Relaxed structures from a DFT study of an N vacancy near the interface of SiO2 on Si3N4

They can include metastable forms and reference structures, such as a clean host or a free molecule. Learned potentials proposed many of the starting structures, and made any amorphous part.

A periodic cell (H11N80O75Si97, charge -3), relaxed in r2SCAN:
263
Lattice="11.3 0 0 0 11.3 0 0.0291 0.0511 25.4063" pbc="T T T"
O 6.305 10.069 0.091
Si 6.891 8.556 0.206
N 1.778 6.41 0.308
Si 3.235 9.644 0.293
O 10.536 10.534 0.288
O 8.992 5.89 0.351
N 10.722 7.814 0.396
Si 9.646 2.191 0.664
O 5.029 5.843 0.736
N 4.204 8.274 0.766
O 11.107 2.885 0.859
N 1.696 9.192 0.871
Si 1.178 1.959 1.017
Si 6.159 4.724 1.065
N 3.798 11.056 1.056
N 8.336 3.048 1.287
Si 3.494 3.793 1.317
Si 5.533 10.84 1.255
Si 10.017 6.576 1.412
N 6.3 0.972 1.561
O 2.573 2.492 1.624
N 5.111 3.441 1.665
N 9.277 0.798 1.777
N 6.66 7.878 1.768
Si 1.522 6.079 1.945
Si 10.649 11.068 1.862
N 11.198 5.453 1.981
Si 7.796 1.535 2.057
N 0.693 0.827 2.165
N 2.727 4.945 2.298
Si 5.057 8.31 2.326
N 7.132 5.221 2.415
Si 1.334 9.101 2.591
Si 5.526 2.081 2.683
N 5.237 9.945 2.747
Si 8.053 3.831 2.813
N 11.008 9.704 2.822
Si 7.42 6.873 2.944
N 9.172 7.082 2.884
Si 3.781 10.896 2.858
H 10.282 9.013 2.976
N 1.516 7.45 3.074
N 7.083 2.474 3.383
H 3.701 6.707 3.378
N 4.351 1.111 3.526
Si 10.99 4.586 3.471
N 2.404 10.099 3.515
N 4.421 7.376 3.609
N 0.894 3.394 3.689
Si 0.707 1.669 3.785
N 9.491 3.819 3.759
Si 2.434 4.204 3.821
H 9.758 1.943 4.096
N 10.451 1.264 4.382
Si 9.701 6.726 4.55
N 6.831 7.364 4.528
N 3.644 3.427 4.633
N 11.188 5.964 4.626
N 1.969 1.107 4.798
N 2.446 5.507 4.846
Si 1.428 6.803 4.763
Si 3.548 1.801 4.916
N 8.485 5.571 5.116
Si 5.234 7.146 5.118
Si 1.893 10.699 5.105
H 7.393 2.465 5.272
Si 9.03 4.023 5.502
N 0.305 10.463 5.658
Si 10.245 0.369 5.777
N 9.275 7.832 5.808
N 4.916 5.643 5.947
Si 7.797 6.871 5.889
N 8.056 2.72 6.006
Si 3.438 4.712 6.091
N 1.863 7.703 6.176
N 3.071 10.179 6.266
N 8.874 10.755 6.267
H 10.923 4.923 6.405
N 4.157 1.549 6.498
N 5.051 8.27 6.458
H 5.521 10.659 6.555
N 10.197 4.272 6.682
Si 3.358 8.531 6.773
Si 9.27 9.153 6.87
Si 4.259 11.221 7.028
N 10.712 0.934 7.288
N 2.215 5.201 7.436
Si 5.793 5.3 7.405
N 7.019 6.582 7.353
Si 0.338 10.714 7.365
Si 4.332 3.027 7.473
Si 7.406 2.523 7.618
N 6.049 3.581 7.644
N 7.673 9.194 7.682
Si 1.823 6.815 7.751
Si 6.318 8.155 7.767
Si 7.894 10.943 7.772
N 10.745 9.357 7.933
N 6.735 0.94 8.007
N 1.594 0.295 8.133
Si 10.258 3.82 8.307
N 3.16 7.742 8.31
Si 0.48 1.547 8.445
N 0.594 3.2 8.374
N 8.902 2.761 8.556
Si 2.015 4.08 8.716
N 4.887 5.579 8.819
N 4.145 11.086 8.752
N 3.344 3.033 8.918
N 0.585 7.056 8.963
N 8.837 11.164 9.191
N 5.632 8.136 9.333
Si 0.234 8.705 9.303
Si 5.579 0.551 9.434
Si 4.29 7.047 9.448
H 5.151 4.912 9.534
Si 2.54 11.132 9.466
Si 9.328 1.472 9.617
N 10.244 4.926 9.611
N 1.664 9.683 9.874
N 11.005 1.281 9.989
H 9.346 5.096 10.04
N 1.738 4.906 10.219
Si 0.284 5.823 10.206
N 6.413 10.574 10.247
N 5.195 1.76 10.446
Si 3.666 2.342 10.52
N 2.309 1.123 10.705
Si 7.96 11.135 10.665
Si 5.719 9.071 10.766
N 10.871 8.818 10.886
N 8.346 1.543 10.991
N 3.884 6.639 11.075
H 8.804 7.139 11.058
Si 0.603 0.95 11.388
Si 2.965 5.174 11.409
Si 1.148 9.339 11.469
N 3.629 3.604 11.774
N 11.2 6.379 11.826
Si 9.993 7.642 11.768
O 6.839 8.717 11.978
Si 3.969 8.113 12.277
N 2.077 8.181 12.334
N 8.529 10.729 12.263
N 0.908 10.781 12.326
Si 8.951 1.14 12.503
N 10.646 1.626 12.625
O 2.247 5.546 12.833
Si 1.221 6.781 12.882
O 5.628 4.804 12.982
Si 7.213 9.938 13.008
N 5.859 11.015 13.151
Si 4.515 3.617 13.263
N 9.642 8.271 13.327
H 10.075 9.184 13.425
Si 4.356 10.196 13.616
O 7.923 1.605 13.695
O 5.341 2.312 13.715
N 4.841 7.258 13.762
O 3.141 11.316 13.805
Si 6.07 6.061 13.901
O 7.585 6.74 13.899
Si 1.592 10.835 13.88
Si 6.374 1.133 13.986
Si 11.291 1.924 14.144
O 1.161 3.04 14.143
O 0.804 6.975 14.464
Si 8.438 8.01 14.503
O 3.557 3.834 14.64
O 0.684 0.57 14.718
N 7.48 9.435 14.661
O 1.454 9.492 14.745
O 10.2 2.331 15.259
O 6.221 5.264 15.335
Si 4.54 7.984 15.298
N 4.753 9.667 15.261
Si 2.21 3.299 15.36
Si 1.528 8.049 15.431
O 6.377 0.569 15.541
Si 6.296 10.231 15.723
O 3.037 7.596 15.768
O 9.129 7.84 15.974
O 2.415 1.88 16.197
O 1.435 4.315 16.436
O 5.583 7.442 16.467
Si 6.328 6.029 16.735
Si 10.215 2.035 16.836
O 10.473 5.808 16.814
O 0.843 8.216 16.896
O 8.755 1.485 17.21
Si 9.296 6.838 17.216
Si 1.696 0.92 17.326
O 0.089 1.043 17.311
Si 0.155 4.667 17.392
O 7.822 6.163 17.373
O 6.402 10.007 17.355
O 1.957 10.595 17.466
O 10.482 3.402 17.636
O 5.506 5.12 17.758
Si 1.231 9.261 18.073
O 4.761 2.754 18.332
Si 8.009 1.787 18.597
O 7.349 3.269 18.605
O 4.421 0.124 18.743
O 2.317 1.574 18.687
Si 5.853 3.892 18.714
O 9.694 7.525 18.656
O 11.112 9.728 18.723
Si 5.909 10.78 18.678
O 6.833 0.768 18.891
O 0.591 5.123 18.877
Si 3.88 1.62 19.08
O 2.103 8.417 19.195
Si 10.009 8.858 19.527
O 9.11 1.49 19.742
O 8.597 9.596 19.79
O 6.062 9.85 20.011
O 5.752 4.572 20.175
O 3.847 6.536 20.163
Si 2.522 7.454 20.448
Si 0.752 4.958 20.47
O 3.961 2.104 20.624
O 1.852 3.786 20.674
O 1.338 6.42 20.917
Si 7.42 9.827 20.895
Si 4.846 5.586 21.045
O 10.65 8.733 21.028
Si 9.018 0.973 21.27
O 10.677 4.524 21.278
Si 3.148 3.219 21.461
O 10.302 0.056 21.616
O 7.731 11.296 21.561
O 2.918 8.41 21.706
O 3.987 4.528 21.933
O 5.808 6.518 21.925
O 7.338 8.661 22.016
O 8.978 2.393 22.056
Si 10.884 9.934 22.123
O 1.165 10.229 22.349
Si 10.083 3.525 22.457
O 2.686 2.415 22.759
Si 6.841 7.344 22.849
O 11.321 2.623 22.945
Si 2.215 9.152 22.95
O 8.107 6.4 23.232
O 10.162 9.421 23.465
Si 1.438 2.879 23.648
O 9.405 4.303 23.706
O 1.464 4.561 23.699
O 1.282 8.103 23.766
O 3.68 6.481 23.968
O 3.248 9.764 24.042
Si 8.358 5.312 24.43
N 6.13 7.714 24.351
Si 2.538 5.448 24.56
H 9.517 1.777 24.692
O 1.536 1.808 24.857
O 6.954 4.687 24.988
Si 4.723 7.089 25.093
Si 9.98 9.219 25.06
O 3.349 4.182 25.162
O 8.452 8.846 25.271
Si 1.079 7.937 25.365

A periodic cell (H11N80O75Si97, charge +2, net moment 1 μB), relaxed in r2SCAN:
263
Lattice="11.3 0 0 0 11.3 0 0.0291 0.0511 25.4063" pbc="T T T"
O 6.307 10.119 0.135
Si 6.885 8.604 0.231
N 1.805 6.45 0.319
Si 3.219 9.71 0.298
O 10.52 10.569 0.3
O 8.98 5.89 0.382
N 10.726 7.846 0.414
Si 9.644 2.218 0.65
O 4.996 5.912 0.795
N 4.194 8.344 0.809
O 11.085 2.924 0.923
N 1.678 9.247 0.863
Si 1.159 1.995 1.039
Si 6.116 4.776 1.063
N 3.774 11.123 1.091
N 8.304 3.054 1.243
Si 3.481 3.804 1.308
Si 5.505 10.883 1.273
Si 10.026 6.595 1.386
N 6.257 1.013 1.602
O 2.554 2.521 1.675
N 5.089 3.491 1.721
N 9.272 0.839 1.827
N 6.648 7.949 1.831
Si 1.545 6.114 1.936
Si 10.633 11.094 1.856
Si 7.771 1.556 2.035
N 11.218 5.492 1.983
N 0.669 0.869 2.213
N 2.73 4.946 2.324
N 7.117 5.245 2.417
Si 5.039 8.39 2.359
Si 1.31 9.169 2.556
Si 5.52 2.132 2.714
Si 8.039 3.847 2.739
N 10.985 9.748 2.847
N 5.208 10.025 2.802
Si 7.413 6.883 2.912
N 9.163 7.057 2.917
H 10.272 9.028 2.91
Si 3.759 10.991 2.881
N 1.488 7.52 3.055
N 7.093 2.514 3.388
Si 10.988 4.606 3.426
H 3.706 6.783 3.425
N 2.379 10.159 3.507
N 4.308 1.24 3.633
N 0.876 3.419 3.739
N 9.478 3.859 3.7
N 4.441 7.432 3.672
H 9.685 1.52 3.838
Si 0.7 1.687 3.815
Si 2.391 4.225 3.832
N 10.449 1.315 4.463
Si 9.706 6.726 4.541
N 11.187 5.972 4.643
N 6.877 7.206 4.593
N 2.44 5.652 4.72
Si 1.371 6.904 4.695
N 1.94 1.126 4.901
N 3.426 3.497 4.988
Si 3.515 1.835 5.093
Si 5.255 7.123 5.145
Si 1.878 10.697 5.081
H 7.405 2.358 5.189
N 8.556 5.496 5.279
Si 9.05 3.863 5.396
N 0.312 10.395 5.671
Si 10.265 0.296 5.764
N 9.282 7.765 5.86
N 8.046 2.622 5.953
Si 3.301 4.952 5.955
N 4.87 5.614 6.024
Si 7.825 6.819 5.981
N 1.851 7.692 6.183
N 3.062 10.129 6.231
H 10.899 4.886 6.298
N 8.903 10.666 6.268
H 5.543 10.639 6.432
N 5.079 8.235 6.506
N 10.179 4.239 6.623
N 4.165 1.513 6.679
Si 3.359 8.503 6.754
Si 9.306 9.082 6.901
Si 4.269 11.114 6.961
N 10.702 0.855 7.299
N 2.257 5.158 7.36
Si 5.792 5.227 7.433
N 7.005 6.518 7.421
Si 0.353 10.65 7.367
Si 7.44 2.447 7.551
N 6.053 3.504 7.642
Si 1.818 6.793 7.713
N 7.696 9.131 7.738
Si 7.959 10.868 7.744
Si 6.326 8.111 7.823
N 6.773 0.833 7.934
N 10.758 9.301 7.96
N 1.61 0.245 8.134
Si 4.648 2.526 8.081
N 0.535 3.183 8.271
Si 10.204 3.807 8.281
N 3.171 7.674 8.289
Si 0.485 1.505 8.398
N 8.893 2.711 8.52
Si 1.942 4.068 8.63
N 4.188 10.835 8.693
N 4.885 5.494 8.836
N 3.234 3.068 8.877
N 0.591 6.97 8.937
Si 5.624 0.349 9.25
N 8.826 11.138 9.212
Si 0.249 8.623 9.301
Si 4.29 6.979 9.399
N 5.613 8.107 9.417
Si 2.575 11.003 9.415
Si 9.356 1.444 9.605
N 10.199 4.9 9.591
H 5.256 4.95 9.608
N 5.076 1.849 9.712
N 1.707 9.575 9.855
N 11.05 1.282 9.97
H 9.324 4.978 10.091
N 1.699 4.828 10.17
Si 0.255 5.768 10.202
N 6.371 10.603 10.349
Si 3.555 2.304 10.428
N 2.39 1.006 10.68
Si 7.971 11.148 10.692
Si 5.729 9.057 10.835
N 10.921 8.732 10.896
N 8.377 1.548 10.994
N 3.877 6.489 11.005
H 8.816 7.094 11.068
Si 0.619 0.893 11.379
Si 2.936 5.03 11.35
Si 1.196 9.258 11.453
N 3.679 3.485 11.72
N 11.22 6.319 11.833
Si 10.002 7.589 11.787
O 6.818 8.735 12.037
Si 3.896 7.746 12.199
N 0.933 10.708 12.287
N 8.562 10.736 12.271
N 2.147 8.104 12.36
Si 9.032 1.145 12.498
N 10.72 1.59 12.603
O 2.271 5.454 12.782
O 5.557 4.833 12.936
Si 1.231 6.684 12.909
Si 7.289 9.939 13.052
N 5.955 11.128 13.129
Si 4.515 3.602 13.28
N 9.626 8.234 13.327
H 10.151 9.087 13.496
O 3.133 11.276 13.633
O 8.045 1.646 13.713
O 5.432 2.331 13.686
N 4.756 7.252 13.71
Si 6.04 6.05 13.898
O 7.522 6.77 13.891
Si 4.543 10.626 13.861
Si 1.554 10.772 13.856
Si 6.522 1.227 14.04
O 1.207 3.007 14.134
Si 0.031 1.91 14.154
O 0.85 6.932 14.471
Si 8.449 7.973 14.538
O 3.567 3.778 14.621
O 0.709 0.524 14.686
O 1.561 9.432 14.695
N 7.511 9.441 14.687
O 10.22 2.298 15.234
N 4.799 9.669 15.182
O 6.156 5.242 15.305
Si 4.523 7.964 15.278
Si 2.217 3.264 15.399
O 6.408 0.557 15.537
Si 1.533 8.018 15.473
O 3.058 7.596 15.803
Si 6.387 10.212 15.795
O 9.153 7.83 15.976
O 2.429 1.824 16.179
O 5.654 7.464 16.342
O 1.458 4.299 16.435
Si 6.34 6.012 16.717
Si 10.208 2.038 16.834
O 10.518 5.821 16.808
O 0.827 8.24 16.888
O 8.731 1.526 17.182
Si 9.326 6.822 17.237
O 0.084 1.035 17.274
O 7.843 6.136 17.295
Si 1.687 0.913 17.365
Si 0.178 4.668 17.418
O 6.316 9.989 17.382
O 1.948 10.589 17.467
O 10.492 3.41 17.605
O 5.487 5.165 17.746
Si 1.208 9.269 18.109
O 4.719 2.804 18.331
Si 7.99 1.825 18.587
O 7.311 3.298 18.575
O 4.389 0.168 18.742
O 2.289 1.612 18.694
Si 5.821 3.931 18.727
O 9.677 7.522 18.663
O 11.076 9.727 18.713
Si 5.866 10.814 18.731
O 6.822 0.778 18.823
O 0.605 5.118 18.892
Si 3.854 1.668 19.104
O 2.089 8.418 19.193
Si 9.98 8.864 19.549
O 9.086 1.52 19.724
O 8.556 9.581 19.793
O 6.031 9.881 20.04
O 5.738 4.621 20.175
O 3.842 6.566 20.188
Si 0.749 4.978 20.5
Si 2.513 7.475 20.472
O 3.954 2.136 20.642
O 1.849 3.811 20.71
O 1.324 6.447 20.93
Si 7.401 9.852 20.918
O 10.639 8.76 21.038
Si 4.838 5.62 21.076
Si 9.001 1.006 21.26
O 10.668 4.553 21.296
Si 3.147 3.248 21.495
O 7.712 11.333 21.542
O 10.281 0.082 21.605
O 2.904 8.457 21.71
O 8.965 2.423 22.048
O 3.99 4.555 21.966
O 5.8 6.546 21.964
O 7.316 8.706 22.055
Si 10.867 9.97 22.127
O 1.143 10.271 22.373
Si 10.062 3.551 22.463
O 2.681 2.438 22.791
Si 6.828 7.382 22.875
O 11.296 2.653 22.98
Si 2.207 9.201 22.951
O 8.101 6.451 23.273
O 10.137 9.452 23.474
Si 1.421 2.905 23.655
O 9.37 4.31 23.729
O 1.458 4.589 23.729
O 1.284 8.135 23.77
O 3.688 6.526 23.988
O 3.241 9.807 24.058
Si 8.337 5.336 24.434
N 6.127 7.755 24.397
Si 2.55 5.478 24.549
H 9.56 1.749 24.699
O 1.516 1.851 24.891
O 6.918 4.74 25.01
Si 4.708 7.147 25.121
Si 9.97 9.25 25.058
O 3.367 4.215 25.169
Si 1.083 7.969 25.357
O 8.456 8.873 25.353

A periodic cell (H11N80O75Si97, charge +3), relaxed in r2SCAN:
263
Lattice="11.3 0 0 0 11.3 0 0.0291 0.0511 25.4063" pbc="T T T"
O 6.303 10.12 0.117
Si 6.901 8.613 0.219
N 1.814 6.447 0.31
Si 3.225 9.707 0.273
O 10.554 10.574 0.294
O 8.977 5.905 0.377
N 10.736 7.851 0.406
Si 9.649 2.226 0.634
O 5.013 5.919 0.797
N 4.199 8.343 0.79
O 11.093 2.926 0.916
N 1.695 9.239 0.857
Si 1.168 2.001 1.025
Si 6.13 4.777 1.056
N 3.784 11.12 1.083
N 8.315 3.061 1.25
Si 3.492 3.806 1.302
Si 5.519 10.897 1.253
Si 10.029 6.603 1.377
N 6.271 1.017 1.604
O 2.566 2.521 1.666
N 5.1 3.494 1.719
N 9.281 0.84 1.806
N 6.651 7.962 1.828
Si 10.645 11.104 1.848
Si 1.548 6.111 1.925
Si 7.79 1.562 2.036
N 11.219 5.496 1.979
N 0.686 0.873 2.202
N 2.737 4.947 2.319
Si 5.036 8.382 2.34
N 7.122 5.25 2.417
Si 1.317 9.167 2.547
Si 5.534 2.14 2.712
Si 8.048 3.854 2.747
N 10.997 9.754 2.838
N 5.194 10.028 2.772
Si 7.421 6.886 2.904
N 9.167 7.069 2.91
H 10.28 9.039 2.912
Si 3.754 11.013 2.875
N 1.494 7.521 3.047
N 7.103 2.516 3.391
Si 10.991 4.608 3.422
H 3.691 6.792 3.406
N 2.386 10.164 3.497
N 4.316 1.246 3.625
N 0.881 3.42 3.731
N 9.486 3.857 3.709
N 4.434 7.431 3.656
Si 0.709 1.69 3.801
Si 2.394 4.228 3.826
H 9.687 1.652 3.91
N 10.462 1.3 4.447
Si 9.703 6.725 4.537
N 11.185 5.972 4.639
N 6.866 7.224 4.586
N 2.439 5.657 4.715
Si 1.363 6.904 4.686
N 1.949 1.129 4.888
N 3.424 3.501 4.991
Si 3.521 1.839 5.088
Si 5.245 7.111 5.126
Si 1.881 10.704 5.071
H 7.421 2.375 5.199
N 8.551 5.514 5.259
Si 9.056 3.896 5.411
N 0.315 10.405 5.664
Si 10.265 0.304 5.759
N 9.28 7.781 5.847
N 8.066 2.635 5.96
Si 3.287 4.955 5.956
N 4.863 5.617 6.016
Si 7.828 6.825 5.97
N 1.836 7.699 6.177
N 3.066 10.132 6.217
H 10.909 4.884 6.333
N 8.911 10.674 6.278
H 5.546 10.608 6.429
N 5.062 8.209 6.504
N 10.2 4.217 6.639
N 4.181 1.507 6.665
Si 3.337 8.51 6.744
Si 9.313 9.084 6.904
Si 4.277 11.111 6.955
N 10.709 0.862 7.294
N 2.232 5.167 7.354
Si 5.799 5.223 7.423
N 7.007 6.517 7.408
Si 0.359 10.653 7.36
Si 7.45 2.447 7.554
N 6.059 3.504 7.628
Si 1.792 6.805 7.711
N 7.701 9.131 7.734
Si 6.342 8.103 7.838
Si 7.963 10.87 7.753
N 6.779 0.832 7.93
N 10.764 9.314 7.968
N 1.611 0.247 8.13
Si 4.653 2.526 8.068
N 0.523 3.177 8.304
Si 10.191 3.808 8.297
N 3.162 7.679 8.278
Si 0.479 1.494 8.419
N 8.889 2.705 8.546
Si 1.939 4.077 8.631
N 4.189 10.837 8.679
N 4.875 5.493 8.809
N 3.236 3.078 8.852
N 0.583 6.996 8.946
Si 5.625 0.343 9.249
N 8.825 11.143 9.224
Si 0.258 8.654 9.327
Si 4.289 6.974 9.392
N 5.61 8.096 9.403
Si 2.586 11.015 9.411
Si 9.346 1.447 9.648
H 5.216 4.932 9.583
N 10.187 4.916 9.591
N 5.076 1.85 9.695
N 1.728 9.588 9.859
N 11.053 1.268 9.991
H 9.303 5.034 10.067
N 1.68 4.837 10.158
Si 0.241 5.787 10.204
N 6.365 10.576 10.323
Si 3.559 2.316 10.41
N 2.397 1.025 10.657
Si 7.954 11.119 10.701
Si 5.69 9.037 10.843
N 10.953 8.787 10.93
N 8.369 1.522 11.037
N 3.868 6.476 10.984
H 8.834 7.169 11.057
Si 2.919 5.039 11.338
Si 0.648 0.878 11.405
Si 1.249 9.278 11.48
N 3.669 3.502 11.687
N 11.219 6.35 11.824
Si 10.015 7.637 11.804
O 6.8 8.702 12.024
Si 3.922 7.752 12.166
N 2.174 8.092 12.34
N 1.084 10.732 12.329
N 8.524 10.685 12.275
Si 9.034 1.069 12.529
N 10.717 1.512 12.625
O 2.255 5.444 12.773
O 5.547 4.86 12.904
Si 1.241 6.697 12.898
Si 7.206 9.924 13.041
N 5.886 11.082 13.067
Si 4.507 3.626 13.236
N 9.641 8.251 13.354
O 5.467 2.361 13.543
H 10.179 9.09 13.549
N 4.765 7.263 13.685
O 8.042 1.534 13.781
O 3.196 0.137 13.878
Si 6.479 1.201 13.887
Si 6.047 6.063 13.877
O 7.529 6.787 13.891
Si 1.663 10.8 13.93
O 1.209 2.929 14.117
Si 0.026 1.838 14.18
Si 4.637 10.896 14.246
O 0.845 6.963 14.451
Si 8.449 7.99 14.545
O 3.569 3.738 14.588
O 0.671 0.448 14.739
O 1.728 9.413 14.692
N 7.476 9.453 14.692
O 10.199 2.258 15.229
O 6.156 5.237 15.276
Si 4.502 7.917 15.269
N 4.754 9.605 15.284
O 5.908 0.477 15.36
Si 2.212 3.241 15.378
Si 1.572 8.004 15.47
O 3.063 7.474 15.811
Si 6.329 10.075 15.841
O 9.133 7.869 15.994
O 2.421 1.825 16.193
O 5.685 7.46 16.317
O 1.435 4.288 16.388
Si 6.36 5.999 16.692
Si 10.179 2.044 16.836
O 10.544 5.865 16.789
O 0.84 8.271 16.863
O 8.699 1.521 17.186
Si 9.332 6.834 17.232
O 0.07 1.078 17.314
O 7.865 6.115 17.265
Si 1.673 0.935 17.388
Si 0.166 4.673 17.384
O 6.421 10.068 17.423
O 1.936 10.615 17.475
O 10.431 3.45 17.551
O 5.496 5.171 17.726
Si 1.205 9.285 18.099
O 4.73 2.815 18.319
Si 7.994 1.855 18.608
O 7.325 3.33 18.575
O 4.396 0.181 18.728
O 2.295 1.631 18.709
Si 5.828 3.947 18.719
O 9.667 7.523 18.667
O 11.067 9.728 18.701
Si 5.881 10.857 18.771
O 6.809 0.838 18.894
O 0.609 5.082 18.866
Si 3.864 1.685 19.099
O 2.09 8.43 19.177
Si 9.978 8.868 19.545
O 9.107 1.543 19.725
O 8.556 9.591 19.794
O 6.035 9.905 20.063
O 5.739 4.639 20.165
O 3.844 6.576 20.172
Si 2.512 7.479 20.448
Si 0.754 4.973 20.476
O 3.979 2.152 20.637
O 1.86 3.815 20.707
O 1.321 6.45 20.894
Si 7.414 9.867 20.928
O 10.642 8.77 21.033
Si 4.839 5.634 21.064
Si 9.016 1.021 21.261
O 10.677 4.555 21.285
Si 3.162 3.258 21.487
O 7.731 0.045 21.552
O 10.295 0.096 21.603
O 2.904 8.456 21.694
O 3.996 4.571 21.963
O 5.799 6.564 21.955
O 8.97 2.435 22.053
O 7.33 8.718 22.064
Si 10.872 9.981 22.117
O 1.148 10.278 22.369
Si 10.074 3.56 22.455
O 2.698 2.443 22.783
Si 6.838 7.387 22.861
Si 2.212 9.203 22.932
O 11.304 2.655 22.972
O 8.106 6.453 23.264
O 10.144 9.46 23.468
Si 1.432 2.902 23.639
O 9.392 4.321 23.73
O 1.469 4.586 23.725
O 1.296 8.137 23.76
O 3.7 6.526 23.98
O 3.249 9.812 24.042
Si 8.347 5.34 24.425
N 6.145 7.753 24.396
Si 2.562 5.474 24.537
H 9.557 1.767 24.681
O 1.529 1.851 24.881
O 6.93 4.739 25.006
Si 4.724 7.138 25.106
Si 9.986 9.262 25.05
O 3.387 4.221 25.164
Si 1.09 7.961 25.342
O 8.472 8.9 25.373
